Relaxed point defects in ZrCuAu (I4mm)

Each is one defect in a periodic cell, named by the atoms that it adds and removes. Nearby atoms may have rearranged, and its site needn't be the most stable one. Unless it was free, the lattice is the bulk crystal's, which may come from another functional.

One Zr vacancy (Au16Cu16Zr15, net moment 4.3 μB), relaxed in r2SCAN:
47
Lattice="6.873 6.873 0 0 -6.873 8.6919 13.746 -13.746 17.3838" pbc="T T T"
Cu 3.411 0 2.909
Cu 6.873 3.462 2.909
Zr 5.195 -1.678 4.412
Zr 5.195 1.678 4.412
Zr 8.551 1.678 4.412
Au 3.436 -3.436 5.905
Au 6.873 0 6.218
Cu 1.749 -5.124 7.3
Cu 5.15 -5.15 7.262
Cu 5.124 -1.749 7.3
Cu 8.622 -1.749 7.3
Zr 3.393 -6.873 8.735
Zr 6.873 -6.873 8.7
Zr 6.873 -3.393 8.735
Zr 10.309 -3.436 8.739
Au 8.549 -1.676 10.208
Au 5.155 -5.155 10.275
Au 8.591 -5.155 10.275
Au 12.028 -1.718 10.275
Cu 6.873 -6.873 11.577
Cu 10.335 -6.873 11.601
Cu 13.746 -3.462 11.601
Cu 10.309 -3.436 11.616
Zr 12.029 -8.59 13.044
Zr 12.029 -5.156 13.044
Zr 15.463 -5.156 13.044
Zr 8.551 -8.551 13.103
Au 6.873 -10.293 14.629
Au 10.309 -10.309 14.597
Au 10.293 -6.873 14.629
Au 13.746 -6.873 14.596
Cu 8.596 -12.023 15.954
Cu 11.997 -11.997 15.992
Cu 12.023 -8.596 15.954
Cu 15.469 -8.596 15.954
Zr 10.353 -13.746 17.427
Zr 13.746 -10.353 17.427
Zr 17.182 -10.309 17.431
Au 12.07 -12.07 18.9
Au 15.422 -12.07 18.9
Au 18.943 -8.549 18.9
Au 15.464 -8.591 18.967
Cu 13.746 -13.746 20.249
Cu 17.182 -10.309 20.308
Zr 15.463 -15.463 21.736
Au 13.746 -17.199 23.321
Au 17.199 -13.746 23.321
